Relaxed structures from a DFT study of the reaction Cl* + H* → HCl(g) (recombinative desorption) at the two atoms of one dimer (Si-Cl and Si-H) on otherwise clean Si(001)-2×1, with one As atom just under the site

They can include metastable forms and reference structures, such as a clean host or a free molecule. Learned potentials proposed many of the starting structures, and made any amorphous part.

A slab (AsClH33Si111, net moment 1 μB), relaxed in r2SCAN+rVV10 with the first 64 atoms held:
146
Lattice="15.3748 0 0 0 15.3748 0 0 0 22.5" pbc="T T F"
H 1.922 0.789 6
H 5.766 0.789 6
H 9.609 0.789 6
H 13.453 0.789 6
H 1.922 3.055 6
H 5.766 3.055 6
H 9.609 3.055 6
H 13.453 3.055 6
H 1.922 4.633 6
H 5.766 4.633 6
H 9.609 4.633 6
H 13.453 4.633 6
H 1.922 6.899 6
H 5.766 6.899 6
H 9.609 6.899 6
H 13.453 6.899 6
H 1.922 8.476 6
H 5.766 8.476 6
H 9.609 8.476 6
H 13.453 8.476 6
H 1.922 10.742 6
H 5.766 10.742 6
H 9.609 10.742 6
H 13.453 10.742 6
H 1.922 12.32 6
H 5.766 12.32 6
H 9.609 12.32 6
H 13.453 12.32 6
H 1.922 14.586 6
H 5.766 14.586 6
H 9.609 14.586 6
H 13.453 14.586 6
Si 1.922 1.922 6.968
Si 5.766 1.922 6.968
Si 9.609 1.922 6.968
Si 13.453 1.922 6.968
Si 1.922 5.766 6.968
Si 5.766 5.766 6.968
Si 9.609 5.766 6.968
Si 13.453 5.766 6.968
Si 1.922 9.609 6.968
Si 5.766 9.609 6.968
Si 9.609 9.609 6.968
Si 13.453 9.609 6.968
Si 1.922 13.453 6.968
Si 5.766 13.453 6.968
Si 9.609 13.453 6.968
Si 13.453 13.453 6.968
Si 0 1.922 8.327
Si 3.844 1.922 8.327
Si 7.687 1.922 8.327
Si 11.531 1.922 8.327
Si 0 5.766 8.327
Si 3.844 5.766 8.327
Si 7.687 5.766 8.327
Si 11.531 5.766 8.327
Si 0 9.609 8.327
Si 3.844 9.609 8.327
Si 7.687 9.609 8.327
Si 11.531 9.609 8.327
Si 0 13.453 8.327
Si 3.844 13.453 8.327
Si 7.687 13.453 8.327
Si 11.531 13.453 8.327
Si 3.91 0 9.682
Si 7.678 -0.001 9.689
Si 11.587 0 9.691
Si 15.354 0 9.691
Si 3.862 3.844 9.684
Si 7.641 3.846 9.686
Si 11.555 3.843 9.686
Si 15.317 3.843 9.681
Si 3.892 7.689 9.674
Si 7.658 7.688 9.67
Si 11.584 7.685 9.684
Si 15.351 7.686 9.686
Si 3.861 11.532 9.684
Si 7.632 11.529 9.686
Si 11.548 11.531 9.685
Si 15.314 11.533 9.679
Si 1.955 0.002 10.94
Si 1.896 3.843 10.944
Si 1.946 7.69 10.942
Si 9.614 7.688 10.93
Si 1.891 11.535 10.94
Si 9.638 0.002 10.965
Si 9.594 3.821 10.957
Si 9.588 11.524 10.952
Si 5.798 0.004 11.139
Si 5.747 3.825 11.133
Si 13.435 3.831 11.14
Si 5.781 7.714 11.119
Si 13.471 7.682 11.143
Si 5.738 11.54 11.137
Si 13.429 11.539 11.135
Si 13.476 0.004 11.152
Si 9.662 5.764 12.232
Si 1.93 1.922 12.272
Si 9.633 1.913 12.306
Si 1.935 5.769 12.268
Si 1.919 9.612 12.267
Si 9.58 9.594 12.257
Si 9.604 13.444 12.282
Si 1.925 13.456 12.269
Si 5.722 5.78 12.488
Si 13.461 5.753 12.543
Si 5.754 9.621 12.543
Si 13.464 9.615 12.534
Si 5.786 1.916 12.559
Si 13.445 1.923 12.569
Si 5.771 13.459 12.551
Si 13.45 13.451 12.558
As 7.813 5.703 13.74
Si 3.753 1.814 13.8
Si 11.418 1.868 13.823
Si 0.112 2.028 13.803
Si 7.806 2.054 13.818
Si 0.116 5.653 13.803
Si 11.423 5.739 13.785
Si 3.746 5.879 13.821
Si 3.733 9.507 13.801
Si 11.421 9.577 13.755
Si 0.107 9.719 13.805
Si 7.789 9.695 13.77
Si 0.109 13.35 13.804
Si 7.792 13.362 13.811
Si 3.744 13.564 13.802
Si 11.424 13.565 13.818
Si 1.004 0.002 14.536
Si 8.677 0.023 14.539
Si 2.868 3.838 14.541
Si 0.993 7.687 14.532
Si 2.857 11.538 14.537
Si 10.483 11.565 14.536
Si 10.659 3.818 14.878
Si 8.374 7.726 14.915
Si 10.781 7.669 14.981
Si 10.894 0.018 15.225
Si 8.27 11.516 15.244
Si 3.229 0.003 15.262
Si 0.644 3.841 15.262
Si 8.281 3.858 15.344
Si 3.215 7.699 15.27
Si 0.633 11.535 15.262
H 11.246 7.69 16.396
Cl 7.554 7.566 16.804

A slab (AsClH33Si111, net moment 1 μB), relaxed in r2SCAN+rVV10 with the first 64 atoms held:
146
Lattice="15.3748 0 0 0 15.3748 0 0 0 22.5" pbc="T T F"
H 1.922 0.789 6
H 5.766 0.789 6
H 9.609 0.789 6
H 13.453 0.789 6
H 1.922 3.055 6
H 5.766 3.055 6
H 9.609 3.055 6
H 13.453 3.055 6
H 1.922 4.633 6
H 5.766 4.633 6
H 9.609 4.633 6
H 13.453 4.633 6
H 1.922 6.899 6
H 5.766 6.899 6
H 9.609 6.899 6
H 13.453 6.899 6
H 1.922 8.476 6
H 5.766 8.476 6
H 9.609 8.476 6
H 13.453 8.476 6
H 1.922 10.742 6
H 5.766 10.742 6
H 9.609 10.742 6
H 13.453 10.742 6
H 1.922 12.32 6
H 5.766 12.32 6
H 9.609 12.32 6
H 13.453 12.32 6
H 1.922 14.586 6
H 5.766 14.586 6
H 9.609 14.586 6
H 13.453 14.586 6
Si 1.922 1.922 6.968
Si 5.766 1.922 6.968
Si 9.609 1.922 6.968
Si 13.453 1.922 6.968
Si 1.922 5.766 6.968
Si 5.766 5.766 6.968
Si 9.609 5.766 6.968
Si 13.453 5.766 6.968
Si 1.922 9.609 6.968
Si 5.766 9.609 6.968
Si 9.609 9.609 6.968
Si 13.453 9.609 6.968
Si 1.922 13.453 6.968
Si 5.766 13.453 6.968
Si 9.609 13.453 6.968
Si 13.453 13.453 6.968
Si 0 1.922 8.327
Si 3.844 1.922 8.327
Si 7.687 1.922 8.327
Si 11.531 1.922 8.327
Si 0 5.766 8.327
Si 3.844 5.766 8.327
Si 7.687 5.766 8.327
Si 11.531 5.766 8.327
Si 0 9.609 8.327
Si 3.844 9.609 8.327
Si 7.687 9.609 8.327
Si 11.531 9.609 8.327
Si 0 13.453 8.327
Si 3.844 13.453 8.327
Si 7.687 13.453 8.327
Si 11.531 13.453 8.327
Si 3.857 0 9.69
Si 7.63 0.001 9.691
Si 11.543 0.001 9.692
Si 15.314 0 9.684
Si 3.889 3.842 9.677
Si 7.67 3.843 9.68
Si 11.587 3.845 9.688
Si 15.355 3.844 9.682
Si 3.853 7.686 9.68
Si 7.633 7.687 9.673
Si 11.573 7.687 9.672
Si 15.324 7.688 9.681
Si 3.895 11.533 9.681
Si 7.671 11.531 9.688
Si 11.584 11.53 9.69
Si 15.354 11.531 9.686
Si 1.943 3.839 10.948
Si 9.599 7.712 10.91
Si 1.945 11.532 10.947
Si 9.625 3.832 10.955
Si 1.899 7.689 10.954
Si 9.629 11.532 10.963
Si 1.89 15.372 10.951
Si 9.578 15.371 10.967
Si 5.786 3.814 11.12
Si 13.48 3.842 11.14
Si 5.744 7.707 11.121
Si 13.442 7.694 11.138
Si 5.785 11.545 11.13
Si 13.477 11.531 11.144
Si 5.738 15.369 11.146
Si 13.426 15.373 11.142
Si 9.705 5.793 12.2
Si 1.916 1.92 12.275
Si 9.611 1.922 12.302
Si 1.931 5.76 12.268
Si 1.923 9.613 12.275
Si 9.647 9.598 12.261
Si 1.921 13.451 12.276
Si 9.614 13.451 12.298
Si 13.459 1.921 12.547
Si 5.683 5.758 12.475
Si 13.469 5.768 12.536
Si 5.731 9.622 12.529
Si 5.745 1.917 12.555
Si 13.453 9.611 12.552
Si 5.763 13.45 12.561
Si 13.456 13.453 12.552
As 7.816 5.769 13.698
Si 7.78 9.595 13.723
Si 0.104 1.815 13.809
Si 7.768 1.779 13.809
Si 3.723 2.027 13.808
Si 11.438 2.013 13.806
Si 3.727 5.649 13.831
Si 11.434 5.715 13.781
Si 0.116 5.867 13.799
Si 0.108 9.508 13.8
Si 3.728 9.726 13.813
Si 11.419 9.665 13.796
Si 3.734 13.345 13.807
Si 11.437 13.351 13.813
Si 0.105 13.559 13.805
Si 7.791 13.554 13.818
Si 8.785 3.731 14.519
Si 0.983 3.839 14.542
Si 2.859 7.694 14.533
Si 0.985 11.534 14.538
Si 2.853 15.371 14.538
Si 8.729 11.559 14.551
Si 10.57 15.369 14.565
Si 8.498 7.729 14.955
Si 10.898 7.683 14.96
Si 10.983 3.879 15.238
Si 10.944 11.506 15.239
Si 3.208 3.831 15.285
Si 0.637 7.688 15.251
Si 3.209 11.539 15.274
Si 0.63 15.372 15.263
Si 8.337 15.363 15.267
H 11.327 7.655 16.389
Cl 7.628 7.559 16.821

A slab (AsClH33Si111, net moment 1 μB), relaxed in r2SCAN+rVV10 with the first 64 atoms held:
146
Lattice="15.3748 0 0 0 15.3748 0 0 0 25" pbc="T T F"
H 1.922 0.789 6
H 5.766 0.789 6
H 9.609 0.789 6
H 13.453 0.789 6
H 1.922 3.055 6
H 5.766 3.055 6
H 9.609 3.055 6
H 13.453 3.055 6
H 1.922 4.633 6
H 5.766 4.633 6
H 9.609 4.633 6
H 13.453 4.633 6
H 1.922 6.899 6
H 5.766 6.899 6
H 9.609 6.899 6
H 13.453 6.899 6
H 1.922 8.476 6
H 5.766 8.476 6
H 9.609 8.476 6
H 13.453 8.476 6
H 1.922 10.742 6
H 5.766 10.742 6
H 9.609 10.742 6
H 13.453 10.742 6
H 1.922 12.32 6
H 5.766 12.32 6
H 9.609 12.32 6
H 13.453 12.32 6
H 1.922 14.586 6
H 5.766 14.586 6
H 9.609 14.586 6
H 13.453 14.586 6
Si 1.922 1.922 6.968
Si 5.766 1.922 6.968
Si 9.609 1.922 6.968
Si 13.453 1.922 6.968
Si 1.922 5.766 6.968
Si 5.766 5.766 6.968
Si 9.609 5.766 6.968
Si 13.453 5.766 6.968
Si 1.922 9.609 6.968
Si 5.766 9.609 6.968
Si 9.609 9.609 6.968
Si 13.453 9.609 6.968
Si 1.922 13.453 6.968
Si 5.766 13.453 6.968
Si 9.609 13.453 6.968
Si 13.453 13.453 6.968
Si 0 1.922 8.327
Si 3.844 1.922 8.327
Si 7.687 1.922 8.327
Si 11.531 1.922 8.327
Si 0 5.766 8.327
Si 3.844 5.766 8.327
Si 7.687 5.766 8.327
Si 11.531 5.766 8.327
Si 0 9.609 8.327
Si 3.844 9.609 8.327
Si 7.687 9.609 8.327
Si 11.531 9.609 8.327
Si 0 13.453 8.327
Si 3.844 13.453 8.327
Si 7.687 13.453 8.327
Si 11.531 13.453 8.327
Si 3.91 0 9.683
Si 7.678 -0.001 9.689
Si 11.588 0 9.69
Si 15.355 0 9.69
Si 3.862 3.844 9.685
Si 7.641 3.846 9.686
Si 11.554 3.843 9.686
Si 15.317 3.843 9.681
Si 3.893 7.689 9.674
Si 7.658 7.688 9.67
Si 11.584 7.684 9.683
Si 15.351 7.686 9.685
Si 3.861 11.533 9.685
Si 7.632 11.529 9.687
Si 11.548 11.531 9.684
Si 15.314 11.533 9.679
Si 1.955 0.002 10.94
Si 1.895 3.843 10.943
Si 1.946 7.69 10.942
Si 9.615 7.688 10.93
Si 1.891 11.535 10.94
Si 9.638 0.002 10.964
Si 9.594 3.82 10.958
Si 9.588 11.524 10.953
Si 5.798 0.004 11.14
Si 5.747 3.824 11.135
Si 13.434 3.832 11.138
Si 5.781 7.714 11.12
Si 13.471 7.682 11.142
Si 5.739 11.541 11.139
Si 13.429 11.539 11.134
Si 13.477 0.003 11.151
Si 9.661 5.764 12.232
Si 1.929 1.922 12.272
Si 9.633 1.912 12.306
Si 1.934 5.768 12.267
Si 1.92 9.613 12.266
Si 9.581 9.594 12.259
Si 9.604 13.444 12.281
Si 1.923 13.456 12.268
Si 5.721 5.78 12.489
Si 13.461 5.753 12.541
Si 5.754 9.622 12.544
Si 13.464 9.615 12.533
Si 5.785 1.915 12.562
Si 13.445 1.923 12.566
Si 5.771 13.46 12.554
Si 13.45 13.451 12.555
As 7.813 5.703 13.742
Si 3.75 1.813 13.802
Si 11.42 1.866 13.821
Si 0.11 2.031 13.801
Si 7.808 2.052 13.821
Si 0.115 5.652 13.803
Si 11.424 5.74 13.783
Si 3.743 5.879 13.821
Si 3.732 9.507 13.801
Si 11.424 9.577 13.755
Si 0.107 9.719 13.803
Si 7.79 9.696 13.773
Si 0.107 13.349 13.803
Si 7.795 13.363 13.814
Si 3.741 13.565 13.803
Si 11.425 13.566 13.816
Si 0.997 0.002 14.535
Si 8.685 0.024 14.542
Si 2.865 3.838 14.541
Si 0.993 7.686 14.53
Si 2.854 11.538 14.538
Si 10.487 11.565 14.536
Si 10.66 3.818 14.871
Si 8.376 7.726 14.916
Si 10.782 7.669 14.981
Si 10.905 0.018 15.23
Si 8.276 11.517 15.245
Si 3.22 0.003 15.263
Si 0.641 3.841 15.264
Si 8.285 3.858 15.344
Si 3.214 7.699 15.27
Si 0.629 11.534 15.262
H 11.247 7.688 16.396
Cl 7.558 7.565 16.807

A slab (AsH32Si111, net moment 1 μB), relaxed in r2SCAN+rVV10 with the first 64 atoms held:
144
Lattice="15.3748 0 0 0 15.3748 0 0 0 25" pbc="T T F"
H 1.922 0.789 6
H 5.766 0.789 6
H 9.609 0.789 6
H 13.453 0.789 6
H 1.922 3.055 6
H 5.766 3.055 6
H 9.609 3.055 6
H 13.453 3.055 6
H 1.922 4.633 6
H 5.766 4.633 6
H 9.609 4.633 6
H 13.453 4.633 6
H 1.922 6.899 6
H 5.766 6.899 6
H 9.609 6.899 6
H 13.453 6.899 6
H 1.922 8.476 6
H 5.766 8.476 6
H 9.609 8.476 6
H 13.453 8.476 6
H 1.922 10.742 6
H 5.766 10.742 6
H 9.609 10.742 6
H 13.453 10.742 6
H 1.922 12.32 6
H 5.766 12.32 6
H 9.609 12.32 6
H 13.453 12.32 6
H 1.922 14.586 6
H 5.766 14.586 6
H 9.609 14.586 6
H 13.453 14.586 6
Si 1.922 1.922 6.968
Si 5.766 1.922 6.968
Si 9.609 1.922 6.968
Si 13.453 1.922 6.968
Si 1.922 5.766 6.968
Si 5.766 5.766 6.968
Si 9.609 5.766 6.968
Si 13.453 5.766 6.968
Si 1.922 9.609 6.968
Si 5.766 9.609 6.968
Si 9.609 9.609 6.968
Si 13.453 9.609 6.968
Si 1.922 13.453 6.968
Si 5.766 13.453 6.968
Si 9.609 13.453 6.968
Si 13.453 13.453 6.968
Si 0 1.922 8.327
Si 3.844 1.922 8.327
Si 7.687 1.922 8.327
Si 11.531 1.922 8.327
Si 0 5.766 8.327
Si 3.844 5.766 8.327
Si 7.687 5.766 8.327
Si 11.531 5.766 8.327
Si 0 9.609 8.327
Si 3.844 9.609 8.327
Si 7.687 9.609 8.327
Si 11.531 9.609 8.327
Si 0 13.453 8.327
Si 3.844 13.453 8.327
Si 7.687 13.453 8.327
Si 11.531 13.453 8.327
Si 3.91 0 9.681
Si 7.677 0 9.688
Si 11.587 0 9.688
Si 15.358 -0.001 9.685
Si 3.861 3.844 9.683
Si 7.638 3.843 9.681
Si 11.557 3.843 9.682
Si 15.317 3.843 9.681
Si 3.895 7.689 9.674
Si 7.671 7.688 9.678
Si 11.583 7.686 9.689
Si 15.352 7.687 9.684
Si 3.857 11.533 9.685
Si 7.629 11.531 9.686
Si 11.542 11.529 9.688
Si 15.308 11.531 9.682
Si 1.955 -0.001 10.938
Si 1.896 3.843 10.944
Si 9.593 3.81 10.944
Si 1.947 7.691 10.939
Si 1.887 11.534 10.941
Si 9.622 7.697 10.959
Si 9.579 11.531 10.957
Si 9.637 15.367 10.961
Si 5.797 0.002 11.138
Si 5.747 3.826 11.131
Si 13.433 3.837 11.139
Si 5.788 7.715 11.118
Si 13.476 7.686 11.142
Si 5.735 11.545 11.136
Si 13.422 11.53 11.141
Si 13.482 15.37 11.141
Si 9.677 5.743 12.225
Si 1.929 1.92 12.267
Si 9.627 1.909 12.293
Si 1.931 5.77 12.264
Si 1.914 9.611 12.265
Si 9.601 9.612 12.292
Si 9.608 13.447 12.283
Si 1.922 13.455 12.27
Si 13.461 1.917 12.547
Si 5.713 5.783 12.485
Si 13.461 5.758 12.539
Si 5.747 9.623 12.539
Si 13.446 9.608 12.55
Si 5.777 1.916 12.555
Si 13.45 13.448 12.55
Si 5.77 13.462 12.553
As 7.809 5.714 13.741
Si 3.746 1.811 13.801
Si 11.444 1.802 13.807
Si 0.114 2.025 13.799
Si 7.805 2.036 13.8
Si 0.115 5.658 13.801
Si 11.433 5.836 13.794
Si 3.739 5.884 13.819
Si 3.727 9.508 13.798
Si 11.421 9.509 13.809
Si 0.101 9.715 13.804
Si 7.756 9.774 13.803
Si 0.104 13.345 13.802
Si 7.795 13.37 13.806
Si 11.426 13.548 13.804
Si 3.74 13.567 13.802
Si 8.69 0.017 14.52
Si 2.864 3.84 14.533
Si 0.993 7.689 14.536
Si 8.727 7.789 14.454
Si 2.851 11.541 14.534
Si 10.537 11.532 14.527
Si 0.995 15.371 14.537
Si 10.588 3.815 14.558
Si 10.906 7.663 15.247
Si 3.22 0.002 15.265
Si 0.641 3.841 15.255
Si 8.334 3.839 15.304
Si 3.218 7.702 15.273
Si 0.628 11.531 15.259
Si 8.317 11.559 15.272
Si 10.905 15.364 15.253

A slab (AsH32Si111, net moment 1 μB), relaxed in r2SCAN+rVV10 with the first 64 atoms held:
144
Lattice="15.3748 0 0 0 15.3748 0 0 0 25" pbc="T T F"
H 1.922 0.789 6
H 5.766 0.789 6
H 9.609 0.789 6
H 13.453 0.789 6
H 1.922 3.055 6
H 5.766 3.055 6
H 9.609 3.055 6
H 13.453 3.055 6
H 1.922 4.633 6
H 5.766 4.633 6
H 9.609 4.633 6
H 13.453 4.633 6
H 1.922 6.899 6
H 5.766 6.899 6
H 9.609 6.899 6
H 13.453 6.899 6
H 1.922 8.476 6
H 5.766 8.476 6
H 9.609 8.476 6
H 13.453 8.476 6
H 1.922 10.742 6
H 5.766 10.742 6
H 9.609 10.742 6
H 13.453 10.742 6
H 1.922 12.32 6
H 5.766 12.32 6
H 9.609 12.32 6
H 13.453 12.32 6
H 1.922 14.586 6
H 5.766 14.586 6
H 9.609 14.586 6
H 13.453 14.586 6
Si 1.922 1.922 6.968
Si 5.766 1.922 6.968
Si 9.609 1.922 6.968
Si 13.453 1.922 6.968
Si 1.922 5.766 6.968
Si 5.766 5.766 6.968
Si 9.609 5.766 6.968
Si 13.453 5.766 6.968
Si 1.922 9.609 6.968
Si 5.766 9.609 6.968
Si 9.609 9.609 6.968
Si 13.453 9.609 6.968
Si 1.922 13.453 6.968
Si 5.766 13.453 6.968
Si 9.609 13.453 6.968
Si 13.453 13.453 6.968
Si 0 1.922 8.327
Si 3.844 1.922 8.327
Si 7.687 1.922 8.327
Si 11.531 1.922 8.327
Si 0 5.766 8.327
Si 3.844 5.766 8.327
Si 7.687 5.766 8.327
Si 11.531 5.766 8.327
Si 0 9.609 8.327
Si 3.844 9.609 8.327
Si 7.687 9.609 8.327
Si 11.531 9.609 8.327
Si 0 13.453 8.327
Si 3.844 13.453 8.327
Si 7.687 13.453 8.327
Si 11.531 13.453 8.327
Si 7.629 0 9.686
Si 11.543 0.002 9.687
Si 15.308 0.001 9.682
Si 3.896 3.842 9.674
Si 7.671 3.843 9.678
Si 11.583 3.844 9.689
Si 15.352 3.844 9.683
Si 3.861 7.687 9.684
Si 7.638 7.688 9.682
Si 11.557 7.688 9.682
Si 15.316 7.687 9.68
Si 3.91 11.53 9.682
Si 7.677 11.531 9.688
Si 11.588 11.532 9.688
Si 15.359 11.532 9.685
Si 3.857 15.373 9.685
Si 1.947 3.84 10.938
Si 1.895 7.687 10.943
Si 9.592 7.721 10.946
Si 1.956 11.531 10.939
Si 1.887 15.372 10.942
Si 9.579 0 10.955
Si 9.622 3.834 10.959
Si 9.637 11.538 10.96
Si 13.422 0.002 11.141
Si 5.789 3.815 11.118
Si 13.476 3.845 11.142
Si 5.747 7.704 11.132
Si 13.433 7.695 11.138
Si 5.798 11.528 11.138
Si 13.483 11.536 11.14
Si 5.735 15.361 11.137
Si 9.676 5.788 12.226
Si 1.913 1.921 12.265
Si 9.602 1.918 12.291
Si 1.931 5.761 12.263
Si 1.931 9.61 12.268
Si 9.627 9.623 12.293
Si 1.922 13.45 12.27
Si 9.609 13.46 12.282
Si 5.747 1.908 12.541
Si 13.446 1.923 12.55
Si 5.712 5.748 12.484
Si 13.462 5.772 12.538
Si 13.462 9.614 12.547
Si 13.45 13.459 12.549
Si 5.777 9.614 12.556
Si 5.772 13.442 12.553
As 7.808 5.816 13.744
Si 0.101 1.816 13.805
Si 7.758 1.756 13.8
Si 3.727 2.026 13.797
Si 11.42 2.023 13.81
Si 3.738 5.649 13.818
Si 11.435 5.696 13.793
Si 0.115 5.873 13.8
Si 0.114 9.502 13.797
Si 7.806 9.496 13.803
Si 3.746 9.719 13.802
Si 11.446 9.731 13.804
Si 3.742 13.34 13.802
Si 11.426 13.359 13.804
Si 7.797 13.536 13.806
Si 0.103 13.558 13.802
Si 10.536 0 14.53
Si 8.728 3.741 14.453
Si 0.993 3.842 14.538
Si 2.862 7.692 14.536
Si 0.993 11.532 14.534
Si 8.693 11.514 14.521
Si 2.853 15.367 14.53
Si 10.592 7.718 14.553
Si 10.907 3.869 15.246
Si 3.218 3.832 15.274
Si 0.639 7.687 15.258
Si 8.343 7.693 15.304
Si 3.217 11.53 15.262
Si 10.909 11.543 15.254
Si 8.314 15.347 15.274
Si 0.632 15.373 15.256
